Relaxed structures from a DFT study of Cl substituting for Al at the coincidence interface of Al3Sc(111) with Ta-terminated WC-type TaN(0001)

They can include metastable forms and reference structures, such as a clean host or a free molecule. Learned potentials proposed many of the starting structures, and made any amorphous part.

A periodic cell (Al53ClN36Sc18Ta48), relaxed in r2SCAN with the first 36 atoms held:
156
Lattice="8.6688 5.0049 0 -8.6688 5.0049 0 -2.8896 1.6683 25.4146" pbc="T T T"
N -4.333 2.505 21.137
N -1.443 2.498 21.141
N -8.674 5.012 21.141
N -5.771 5.012 21.141
N -2.895 5.012 21.141
N 0.008 5.012 21.141
N 2.885 5.012 21.141
N -7.223 7.51 21.137
N -4.333 7.503 21.141
N -1.443 7.51 21.137
N 1.446 7.503 21.141
N -2.881 10.017 21.141
Ta -5.78 3.341 22.597
Ta -2.886 3.341 22.597
Ta -0.001 3.341 22.597
Ta -10.112 5.842 22.645
Ta -7.223 5.839 22.597
Ta -4.333 5.842 22.645
Ta -1.443 5.839 22.597
Ta 1.446 5.842 22.645
Ta 4.336 5.839 22.597
Ta -5.775 8.346 22.597
Ta -2.89 8.346 22.597
Ta 0.004 8.346 22.597
Al -1.443 2.571 24.921
Al -8.611 4.975 24.921
Al -5.834 4.975 24.921
Al -2.831 4.975 24.921
Al -0.055 4.975 24.921
Al 2.948 4.975 24.921
Al -4.333 7.576 24.921
Al 1.446 7.576 24.921
Al -2.945 9.98 24.921
Sc -4.333 2.505 25.113
Sc -7.223 7.51 25.113
Sc -1.443 7.51 25.113
Sc -7.24 4.18 1.947
Sc -1.459 4.183 1.94
Sc 4.322 4.186 1.946
Al -2.923 1.694 1.976
Al 0.006 1.692 1.975
Al -4.349 4.163 1.982
Al 1.43 4.158 1.975
Al -5.811 6.695 1.978
Al -2.887 6.696 1.982
Al -0.034 6.697 1.977
Al 2.899 6.702 1.974
Al -1.462 9.158 1.976
Sc -4.36 2.527 4.327
Al -1.475 2.534 4.337
Sc 1.41 2.526 4.307
Al -8.687 5.016 4.344
Al -5.799 5.031 4.339
Al -2.911 5.024 4.342
Al -0.038 5.024 4.338
Al 2.875 5.021 4.343
Al 5.745 5.016 4.344
Al -4.362 7.519 4.338
Sc -1.474 7.525 4.328
Al 1.422 7.541 4.345
Al 2.845 3.392 6.64
Al -7.291 5.86 6.637
Al -5.806 3.39 6.716
Al -2.9 3.36 6.679
Al -0.033 3.36 6.691
Al -1.463 5.845 6.679
Sc 7.188 5.843 6.69
Sc 1.429 5.878 6.689
Al 4.311 5.867 6.711
Al -2.944 8.347 6.718
Al -0.027 8.358 6.711
Sc -4.387 5.876 6.752
Al -0.152 1.681 9.053
Al -4.269 4.07 9.052
Sc 4.275 4.116 9.089
Sc -1.463 4.189 9.083
Sc -7.201 4.261 9.089
Al 1.365 4.306 9.055
Al 5.766 6.65 9.057
Al -2.76 6.676 9.051
Al 0.023 6.709 9.057
Al 2.857 6.68 9.064
Al -1.461 9.211 9.065
Cl -5.647 6.61 9.4
Sc 1.48 2.486 11.286
Sc -1.439 7.52 11.35
Sc 4.332 7.503 11.351
Al -1.441 2.549 11.578
Al -8.631 4.993 11.565
Al -2.883 5.007 11.566
Al -0.034 4.987 11.578
Al 2.923 4.984 11.564
Al 5.773 5.003 11.563
Al 1.448 7.521 11.562
Al -5.809 4.876 11.691
Al -4.233 7.603 11.691
Ta -10.097 5.842 13.829
Ta -4.323 5.837 13.832
Ta 1.454 5.83 13.83
Ta -2.882 3.336 13.912
Ta 0.016 3.332 13.901
Ta -7.211 5.843 13.918
Ta -1.436 5.839 13.913
Ta 4.348 5.826 13.912
Ta -5.773 8.336 13.918
Ta 0.022 8.343 13.911
Ta 2.898 8.318 13.938
Ta -2.861 8.353 13.938
N -4.322 2.496 15.38
N -1.434 2.499 15.356
N -8.659 5.007 15.362
N -5.767 5.003 15.363
N -2.886 5.007 15.361
N 0.012 5.004 15.356
N 2.896 5.002 15.362
N -7.213 7.505 15.378
N -4.323 7.504 15.363
N -1.429 7.506 15.38
N 1.45 7.495 15.368
N -2.873 10.018 15.368
Ta -5.771 3.335 16.807
Ta -2.881 3.336 16.801
Ta 0.008 3.337 16.799
Ta -10.104 5.841 16.794
Ta -7.216 5.839 16.803
Ta -4.326 5.839 16.795
Ta -1.437 5.839 16.801
Ta 1.452 5.837 16.794
Ta 4.343 5.839 16.803
Ta -5.771 8.341 16.803
Ta -2.88 8.341 16.806
Ta 0.009 8.341 16.803
N -4.327 2.503 18.255
N -1.438 2.501 18.251
N -8.665 5.007 18.252
N -5.77 5.007 18.253
N -2.886 5.007 18.252
N 0.008 5.006 18.251
N 2.893 5.007 18.253
N -7.219 7.509 18.254
N -4.328 7.505 18.253
N -1.438 7.508 18.255
N 1.45 7.504 18.253
N -2.88 10.013 18.253
Ta -5.775 3.338 19.704
Ta -2.885 3.339 19.703
Ta 0.004 3.338 19.702
Ta -10.109 5.841 19.707
Ta -7.22 5.841 19.703
Ta -4.33 5.841 19.708
Ta -1.441 5.841 19.703
Ta 1.449 5.841 19.707
Ta 4.339 5.841 19.703
Ta -5.775 8.344 19.703
Ta -2.885 8.344 19.704
Ta 0.004 8.344 19.703

A periodic cell (Al53ClN36Sc18Ta48), relaxed in r2SCAN with the first 36 atoms held:
156
Lattice="8.6688 5.0049 0 -8.6688 5.0049 0 -2.8896 1.6683 25.4146" pbc="T T T"
N -4.333 2.505 21.137
N -1.443 2.498 21.141
N -8.674 5.012 21.141
N -5.771 5.012 21.141
N -2.895 5.012 21.141
N 0.008 5.012 21.141
N 2.885 5.012 21.141
N -7.223 7.51 21.137
N -4.333 7.503 21.141
N -1.443 7.51 21.137
N 1.446 7.503 21.141
N -2.881 10.017 21.141
Ta -5.78 3.341 22.597
Ta -2.886 3.341 22.597
Ta -0.001 3.341 22.597
Ta -10.112 5.842 22.645
Ta -7.223 5.839 22.597
Ta -4.333 5.842 22.645
Ta -1.443 5.839 22.597
Ta 1.446 5.842 22.645
Ta 4.336 5.839 22.597
Ta -5.775 8.346 22.597
Ta -2.89 8.346 22.597
Ta 0.004 8.346 22.597
Al -1.443 2.571 24.921
Al -8.611 4.975 24.921
Al -5.834 4.975 24.921
Al -2.831 4.975 24.921
Al -0.055 4.975 24.921
Al 2.948 4.975 24.921
Al -4.333 7.576 24.921
Al 1.446 7.576 24.921
Al -2.945 9.98 24.921
Sc -4.333 2.505 25.113
Sc -7.223 7.51 25.113
Sc -1.443 7.51 25.113
Sc -7.222 4.181 1.945
Sc -1.444 4.179 1.947
Sc 4.335 4.18 1.946
Al -2.91 1.689 1.975
Al 0.023 1.688 1.975
Al -4.333 4.155 1.979
Al 1.445 4.156 1.979
Al -5.795 6.695 1.978
Al -2.87 6.693 1.979
Al -0.017 6.694 1.978
Al 2.908 6.694 1.979
Al -1.444 9.157 1.975
Sc -4.333 2.513 4.324
Al -1.443 2.527 4.338
Sc 1.446 2.514 4.324
Al -8.655 5.012 4.336
Al -5.777 5.015 4.341
Al -2.883 5.02 4.342
Al -0.002 5.021 4.343
Al 2.892 5.015 4.341
Al 5.771 5.012 4.335
Al -4.334 7.529 4.344
Sc -1.443 7.522 4.319
Al 1.448 7.53 4.344
Sc -1.442 0.843 6.67
Al -5.773 3.353 6.696
Al -2.882 3.36 6.694
Al -0.003 3.359 6.693
Al 2.888 3.353 6.697
Al -7.219 5.854 6.697
Sc -4.331 5.858 6.715
Al -1.442 5.862 6.688
Sc 1.447 5.858 6.714
Al 4.334 5.853 6.698
Al -2.892 8.362 6.692
Al 0.007 8.363 6.691
Al -2.876 1.681 8.997
Al -0.007 1.682 8.997
Sc -7.197 4.193 9.077
Al -4.304 4.209 9.083
Sc -1.442 4.229 9.071
Al 1.421 4.209 9.083
Sc 4.314 4.193 9.077
Al -5.767 6.691 9.074
Al -2.897 6.718 9.053
Al 0.015 6.717 9.054
Al 2.884 6.692 9.072
Al -1.441 9.265 9.076
Sc -4.274 2.517 11.333
Sc 1.392 2.517 11.333
Sc -1.441 7.567 11.329
Al -2.937 5.157 11.512
Al 0.053 5.156 11.512
Al 5.657 4.89 11.582
Al -5.787 5.007 11.564
Al 2.903 5.008 11.565
Al -4.369 7.546 11.57
Al 1.485 7.545 11.57
Al 0.127 9.896 11.582
Cl -1.445 2.515 12.084
Ta -4.345 5.845 13.838
Ta 1.459 5.844 13.838
Ta -5.775 3.338 13.909
Ta -2.897 3.351 13.931
Ta 0.01 3.351 13.931
Ta -7.218 5.845 13.91
Ta 4.333 5.844 13.91
Ta -1.443 5.85 13.892
Ta -5.779 8.343 13.908
Ta -2.894 8.322 13.923
Ta 0.008 8.322 13.922
Ta -1.443 10.797 13.852
N -4.329 2.51 15.372
N -1.443 2.497 15.364
N -5.775 5.007 15.361
N -2.897 5.009 15.357
N 0.011 5.009 15.357
N 2.889 5.007 15.361
N -7.226 7.515 15.372
N -4.338 7.503 15.364
N -1.443 7.499 15.377
N 1.453 7.503 15.364
N -2.882 10.004 15.356
N -0.003 10.004 15.356
Ta -5.777 3.339 16.803
Ta -2.888 3.338 16.805
Ta 0.002 3.338 16.805
Ta -10.112 5.837 16.795
Ta -7.224 5.841 16.801
Ta -4.335 5.841 16.797
Ta -1.443 5.838 16.8
Ta 1.449 5.841 16.796
Ta 4.338 5.841 16.801
Ta -5.778 8.344 16.803
Ta -2.888 8.339 16.805
Ta 0.002 8.339 16.804
N -4.333 2.504 18.253
N -1.443 2.501 18.251
N -8.67 5.007 18.251
N -5.776 5.009 18.251
N -2.89 5.008 18.252
N 0.004 5.008 18.252
N 2.891 5.009 18.251
N -7.222 7.509 18.253
N -4.333 7.506 18.253
N -1.443 7.506 18.253
N 1.447 7.506 18.253
N -2.885 10.012 18.251
Ta -5.778 3.339 19.703
Ta -2.888 3.339 19.703
Ta 0.002 3.339 19.703
Ta -10.112 5.841 19.708
Ta -7.223 5.841 19.703
Ta -4.333 5.841 19.708
Ta -1.443 5.841 19.703
Ta 1.447 5.841 19.708
Ta 4.336 5.841 19.703
Ta -5.777 8.344 19.703
Ta -2.888 8.343 19.703
Ta 0.002 8.344 19.703

A slab (Al53ClN36Sc18Ta48), relaxed in r2SCAN with the first 36 atoms held:
156
Lattice="8.6688 5.0049 0 -8.6688 5.0049 0 0 0 36.1" pbc="T T F"
N -0.005 0.007 13.74
N -4.333 2.506 13.737
N -1.443 2.498 13.74
N 1.446 2.506 13.737
N -5.771 5.012 13.74
N -2.895 5.012 13.74
N 0.008 5.012 13.74
N 2.885 5.012 13.74
N 5.788 5.012 13.74
N -4.333 7.503 13.74
N -1.443 7.511 13.737
N 1.446 7.503 13.74
Ta -1.443 0.837 15.244
Ta 1.446 0.835 15.197
Ta -5.78 3.341 15.197
Ta -2.886 3.341 15.197
Ta -0.001 3.341 15.197
Ta 2.894 3.341 15.197
Ta 5.779 3.341 15.197
Ta -4.333 5.842 15.244
Ta -1.443 5.84 15.197
Ta 1.447 5.842 15.244
Ta 4.336 5.84 15.197
Ta 0.004 8.346 15.197
Al -1.443 2.571 17.52
Al 4.336 2.571 17.52
Al -8.611 4.976 17.52
Al -5.834 4.976 17.52
Al -2.831 4.976 17.52
Al -0.055 4.976 17.52
Al 2.948 4.976 17.52
Al 5.724 4.976 17.52
Al 1.446 7.576 17.52
Sc -4.333 2.506 17.713
Sc 1.446 2.506 17.713
Sc -1.443 7.511 17.713
Ta -1.444 0.838 6.499
Ta 1.446 0.838 6.499
Ta -5.778 3.34 6.499
Ta -2.888 3.34 6.499
Ta 0.001 3.34 6.499
Ta 2.891 3.34 6.499
Ta 5.78 3.34 6.499
Ta -4.333 5.843 6.499
Ta -1.444 5.843 6.499
Ta 1.446 5.843 6.499
Ta 4.336 5.843 6.499
Ta 0.001 8.345 6.499
N 0.001 0.004 7.973
N -4.333 2.506 7.973
N -1.443 2.506 7.973
N 1.446 2.506 7.973
N 4.336 2.506 7.973
N -5.778 5.009 7.973
N -2.888 5.009 7.973
N 0.001 5.009 7.973
N 2.891 5.009 7.973
N 5.781 5.009 7.973
N -1.443 7.511 7.973
N 1.446 7.511 7.973
Ta -1.443 0.838 9.396
Ta 1.446 0.838 9.396
Ta -5.778 3.34 9.396
Ta -2.888 3.34 9.396
Ta 0.001 3.34 9.396
Ta 2.891 3.34 9.396
Ta 5.781 3.34 9.396
Ta -4.333 5.843 9.397
Ta -1.443 5.843 9.396
Ta 1.446 5.843 9.396
Ta 4.336 5.843 9.396
Ta 0.001 8.345 9.396
N 0 0.004 10.852
N -4.333 2.506 10.851
N -1.443 2.505 10.851
N 1.446 2.506 10.851
N 4.336 2.505 10.852
N -5.777 5.009 10.852
N -2.889 5.009 10.852
N 0.002 5.009 10.852
N 2.89 5.009 10.852
N 5.782 5.009 10.852
N -1.443 7.511 10.851
N 1.446 7.51 10.851
Ta -1.443 0.838 12.307
Ta 1.446 0.838 12.301
Ta -5.778 3.34 12.302
Ta -2.888 3.34 12.302
Ta 0.002 3.34 12.302
Ta 2.891 3.34 12.302
Ta 5.781 3.34 12.302
Ta -4.333 5.843 12.307
Ta -1.444 5.843 12.302
Ta 1.446 5.843 12.307
Ta 4.336 5.843 12.301
Ta 0.001 8.345 12.301
Sc -1.441 0.838 19.96
Al -5.794 3.352 20.001
Al -2.868 3.353 19.997
Al -0.014 3.35 20.004
Al 2.911 3.352 20.001
Al 5.766 3.351 20.004
Al -7.22 5.821 20.003
Sc -4.332 5.844 19.965
Al -1.441 5.822 20
Sc 1.447 5.842 19.963
Al 4.338 5.819 19.998
Al 0.022 8.358 20
Sc -1.445 4.182 22.346
Al -2.887 1.674 22.357
Al -0.002 1.673 22.373
Al 2.893 1.675 22.373
Sc -7.22 4.175 22.353
Al -4.333 4.186 22.365
Al 1.449 4.181 22.372
Sc 4.336 4.178 22.354
Al 7.228 4.178 22.365
Al -2.893 6.681 22.373
Al 0.004 6.678 22.368
Al 2.885 6.675 22.367
Sc -4.335 2.512 24.719
Al -1.447 2.513 24.709
Al 4.34 2.51 24.736
Al -8.651 5.006 24.737
Al -5.771 5.023 24.73
Al -2.883 5.015 24.736
Al 0.012 5.021 24.719
Al 2.903 5.008 24.748
Al 5.783 5.015 24.719
Sc -1.438 7.521 24.74
Al 1.453 7.515 24.741
Sc 1.448 2.515 24.751
Sc 7.208 5.839 27.035
Al 1.431 0.891 27.139
Al -2.925 3.324 27.099
Al -0.037 3.333 27.058
Al -5.762 3.369 27.112
Sc 1.477 5.828 27.113
Sc -4.33 5.865 27.116
Al -1.411 5.88 27.104
Al 4.355 5.889 27.119
Al -2.887 8.342 27.127
Al 2.863 3.323 27.162
Al -0.02 8.331 27.16
Sc -1.436 4.189 29.377
Sc -7.181 4.261 29.441
Al -0.112 1.693 29.52
Al -4.258 4.094 29.477
Al 1.323 4.113 29.525
Sc 4.333 4.176 29.483
Al -2.696 6.737 29.461
Al 2.968 6.819 29.476
Al -2.899 1.698 29.566
Al 0.053 6.696 29.613
Al -1.393 9.189 29.596
Cl 2.755 3.728 31.332

A slab (Al53ClN36Sc18Ta48), relaxed in r2SCAN with the first 36 atoms held:
156
Lattice="8.6688 5.0049 0 -8.6688 5.0049 0 0 0 36.1" pbc="T T F"
N -0.005 0.007 13.74
N -4.333 2.506 13.737
N -1.443 2.498 13.74
N 1.446 2.506 13.737
N -5.771 5.012 13.74
N -2.895 5.012 13.74
N 0.008 5.012 13.74
N 2.885 5.012 13.74
N 5.788 5.012 13.74
N -4.333 7.503 13.74
N -1.443 7.511 13.737
N 1.446 7.503 13.74
Ta -1.443 0.837 15.244
Ta 1.446 0.835 15.197
Ta -5.78 3.341 15.197
Ta -2.886 3.341 15.197
Ta -0.001 3.341 15.197
Ta 2.894 3.341 15.197
Ta 5.779 3.341 15.197
Ta -4.333 5.842 15.244
Ta -1.443 5.84 15.197
Ta 1.447 5.842 15.244
Ta 4.336 5.84 15.197
Ta 0.004 8.346 15.197
Al -1.443 2.571 17.52
Al 4.336 2.571 17.52
Al -8.611 4.976 17.52
Al -5.834 4.976 17.52
Al -2.831 4.976 17.52
Al -0.055 4.976 17.52
Al 2.948 4.976 17.52
Al 5.724 4.976 17.52
Al 1.446 7.576 17.52
Sc -4.333 2.506 17.713
Sc 1.446 2.506 17.713
Sc -1.443 7.511 17.713
Ta -1.444 0.838 6.499
Ta 1.446 0.838 6.499
Ta -5.778 3.34 6.499
Ta -2.888 3.34 6.499
Ta 0.001 3.34 6.499
Ta 2.891 3.34 6.499
Ta 5.78 3.34 6.499
Ta -4.333 5.843 6.499
Ta -1.444 5.843 6.499
Ta 1.446 5.843 6.499
Ta 4.336 5.843 6.499
Ta 0.001 8.345 6.499
N 0.001 0.004 7.973
N -4.333 2.506 7.973
N -1.443 2.506 7.973
N 1.446 2.506 7.973
N 4.336 2.506 7.973
N -5.778 5.009 7.973
N -2.888 5.009 7.973
N 0.001 5.009 7.973
N 2.891 5.009 7.973
N 5.781 5.009 7.973
N -1.443 7.511 7.973
N 1.446 7.511 7.973
Ta -1.443 0.838 9.396
Ta 1.446 0.838 9.396
Ta -5.778 3.34 9.396
Ta -2.888 3.34 9.396
Ta 0.001 3.34 9.396
Ta 2.891 3.34 9.396
Ta 5.781 3.34 9.396
Ta -4.333 5.843 9.396
Ta -1.443 5.843 9.396
Ta 1.446 5.843 9.396
Ta 4.336 5.843 9.396
Ta 0.001 8.345 9.396
N 0 0.004 10.852
N -4.333 2.506 10.851
N -1.443 2.505 10.851
N 1.446 2.506 10.851
N 4.336 2.505 10.851
N -5.777 5.009 10.852
N -2.889 5.009 10.852
N 0.002 5.009 10.852
N 2.89 5.009 10.852
N 5.782 5.009 10.851
N -1.443 7.511 10.851
N 1.446 7.51 10.851
Ta -1.443 0.838 12.307
Ta 1.446 0.838 12.302
Ta -5.778 3.34 12.302
Ta -2.888 3.34 12.302
Ta 0.001 3.34 12.302
Ta 2.891 3.34 12.302
Ta 5.781 3.34 12.302
Ta -4.333 5.843 12.307
Ta -1.444 5.843 12.301
Ta 1.446 5.843 12.307
Ta 4.336 5.843 12.301
Ta 0.001 8.345 12.301
Sc -1.443 0.837 19.963
Al -5.795 3.349 20.003
Al -2.872 3.349 20.001
Al -0.015 3.349 20.005
Al 2.908 3.349 20.004
Al 5.762 3.35 20.003
Al -7.223 5.818 20.001
Sc -4.335 5.841 19.964
Al -1.444 5.817 19.996
Sc 1.446 5.841 19.96
Al 4.335 5.817 20
Al 0.02 8.356 20
Sc -1.452 4.173 22.346
Al -2.887 1.67 22.368
Al -0.003 1.669 22.374
Al 2.889 1.67 22.373
Sc -7.227 4.173 22.353
Al -4.338 4.179 22.371
Al 1.445 4.178 22.372
Sc 4.335 4.173 22.354
Al 7.223 4.182 22.366
Al -2.898 6.673 22.369
Al -0.001 6.677 22.358
Al 2.888 6.674 22.366
Al -1.448 2.494 24.721
Al 4.328 2.499 24.732
Al -8.66 5.004 24.747
Al -5.777 5.007 24.735
Al -2.89 5.006 24.737
Al -0.007 5.012 24.71
Al 2.902 5 24.738
Al 5.781 5.003 24.74
Sc -1.45 7.514 24.719
Al 1.44 7.51 24.72
Sc 4.33 7.506 24.74
Sc 1.441 2.506 24.752
Sc 1.441 5.865 27.038
Sc -1.415 0.823 27.112
Al -5.773 3.345 27.128
Al -2.901 3.298 27.104
Al 2.839 3.329 27.147
Al -0.011 3.378 27.062
Sc -4.35 5.835 27.117
Al -1.448 5.889 27.099
Al -2.906 8.324 27.111
Al -0.025 8.313 27.117
Al 1.446 0.877 27.156
Al 4.337 5.876 27.162
Sc 4.282 4.105 29.442
Sc -1.453 4.172 29.379
Al -0.014 1.815 29.531
Al -4.292 3.987 29.457
Sc -7.226 4.184 29.478
Al 1.373 4.27 29.524
Al -2.778 6.663 29.48
Al -1.526 9.053 29.473
Al 2.91 6.638 29.601
Al 5.789 6.631 29.622
Al -0.025 6.68 29.564
Cl 1.055 0.775 31.327

A slab (Al53ClN36Sc18Ta48), relaxed in r2SCAN with the first 36 atoms held:
156
Lattice="8.6688 5.0049 0 -8.6688 5.0049 0 0 0 36.1" pbc="T T F"
N -0.005 0.007 13.74
N -4.333 2.506 13.737
N -1.443 2.498 13.74
N 1.446 2.506 13.737
N -5.771 5.012 13.74
N -2.895 5.012 13.74
N 0.008 5.012 13.74
N 2.885 5.012 13.74
N 5.788 5.012 13.74
N -4.333 7.503 13.74
N -1.443 7.511 13.737
N 1.446 7.503 13.74
Ta -1.443 0.837 15.244
Ta 1.446 0.835 15.197
Ta -5.78 3.341 15.197
Ta -2.886 3.341 15.197
Ta -0.001 3.341 15.197
Ta 2.894 3.341 15.197
Ta 5.779 3.341 15.197
Ta -4.333 5.842 15.244
Ta -1.443 5.84 15.197
Ta 1.447 5.842 15.244
Ta 4.336 5.84 15.197
Ta 0.004 8.346 15.197
Al -1.443 2.571 17.52
Al 4.336 2.571 17.52
Al -8.611 4.976 17.52
Al -5.834 4.976 17.52
Al -2.831 4.976 17.52
Al -0.055 4.976 17.52
Al 2.948 4.976 17.52
Al 5.724 4.976 17.52
Al 1.446 7.576 17.52
Sc -4.333 2.506 17.713
Sc 1.446 2.506 17.713
Sc -1.443 7.511 17.713
Ta -1.444 0.838 6.499
Ta 1.446 0.838 6.499
Ta -5.778 3.34 6.499
Ta -2.888 3.34 6.499
Ta 0.001 3.34 6.499
Ta 2.891 3.34 6.499
Ta 5.78 3.34 6.499
Ta -4.333 5.843 6.499
Ta -1.444 5.843 6.499
Ta 1.446 5.843 6.499
Ta 4.336 5.843 6.499
Ta 0.001 8.345 6.499
N 0.001 0.004 7.973
N -4.333 2.506 7.973
N -1.443 2.506 7.973
N 1.446 2.506 7.973
N 4.336 2.506 7.973
N -5.778 5.009 7.973
N -2.888 5.009 7.973
N 0.001 5.009 7.973
N 2.891 5.009 7.973
N 5.781 5.009 7.973
N -1.443 7.511 7.973
N 1.446 7.511 7.973
Ta -1.443 0.838 9.396
Ta 1.446 0.838 9.396
Ta -5.778 3.34 9.396
Ta -2.888 3.34 9.396
Ta 0.001 3.34 9.396
Ta 2.891 3.34 9.396
Ta 5.781 3.34 9.396
Ta -4.333 5.843 9.397
Ta -1.443 5.843 9.396
Ta 1.446 5.843 9.397
Ta 4.336 5.843 9.396
Ta 0.001 8.345 9.396
N 0 0.004 10.851
N -4.333 2.506 10.851
N -1.443 2.505 10.851
N 1.446 2.506 10.851
N 4.336 2.505 10.851
N -5.777 5.009 10.851
N -2.889 5.009 10.852
N 0.002 5.009 10.851
N 2.89 5.009 10.852
N 5.782 5.009 10.851
N -1.443 7.511 10.851
N 1.446 7.51 10.851
Ta -1.443 0.838 12.307
Ta 1.446 0.838 12.301
Ta -5.778 3.34 12.302
Ta -2.888 3.34 12.302
Ta 0.002 3.34 12.302
Ta 2.891 3.34 12.302
Ta 5.781 3.34 12.302
Ta -4.333 5.843 12.307
Ta -1.443 5.843 12.302
Ta 1.446 5.843 12.307
Ta 4.336 5.843 12.301
Ta 0.001 8.345 12.301
Sc -1.443 0.836 19.962
Al -0.013 3.349 20.005
Al 5.764 3.349 20.004
Al -5.793 3.351 20.006
Al -2.869 3.352 19.996
Al 2.905 3.35 20.007
Al -7.222 5.824 20.005
Sc -4.335 5.844 19.956
Al -1.442 5.82 19.996
Sc 1.449 5.843 19.963
Al 4.334 5.812 19.994
Al 0.025 8.362 19.995
Sc -1.454 4.182 22.331
Al -2.881 1.667 22.369
Al 0.011 1.681 22.378
Al 2.885 1.677 22.385
Sc -7.222 4.175 22.36
Al -4.341 4.185 22.359
Al 1.444 4.163 22.377
Sc 4.336 4.176 22.358
Al 7.229 4.193 22.374
Al -2.901 6.681 22.36
Al 0.01 6.674 22.368
Al 2.878 6.667 22.375
Al -1.482 2.506 24.668
Al -5.756 5.004 24.718
Al -2.891 5.012 24.702
Al -0.015 5.044 24.667
Al -4.316 7.5 24.719
Sc -1.427 7.534 24.722
Sc 4.326 7.491 24.722
Al 0.021 0.023 24.755
Al 2.887 4.986 24.755
Al 5.795 5.008 24.753
Al 1.456 7.505 24.757
Sc 1.421 2.522 24.859
Sc -1.315 0.944 27.102
Al -2.971 3.315 27.084
Sc 1.42 5.686 27.102
Sc -4.286 5.819 27.056
Al -1.456 5.933 27.081
Al 3.141 3.309 27.161
Al -7.071 5.653 27.16
Al 4.385 5.847 27.152
Al 2.955 8.244 27.162
Al -2.763 8.348 27.163
Al 0.027 8.306 27.154
Cl 0.348 3.148 27.398
Sc -1.261 4.078 29.213
Al -2.809 1.684 29.54
Sc 4.439 4.153 29.47
Al 0.039 6.613 29.537
Sc 1.523 9.114 29.47
Al -4.237 4.099 29.574
Al -5.696 6.638 29.64
Al -2.77 6.644 29.58
Al 3.008 6.649 29.619
Al -1.354 9.106 29.62
Al 0.082 1.503 29.942
Al 1.64 4.203 29.938
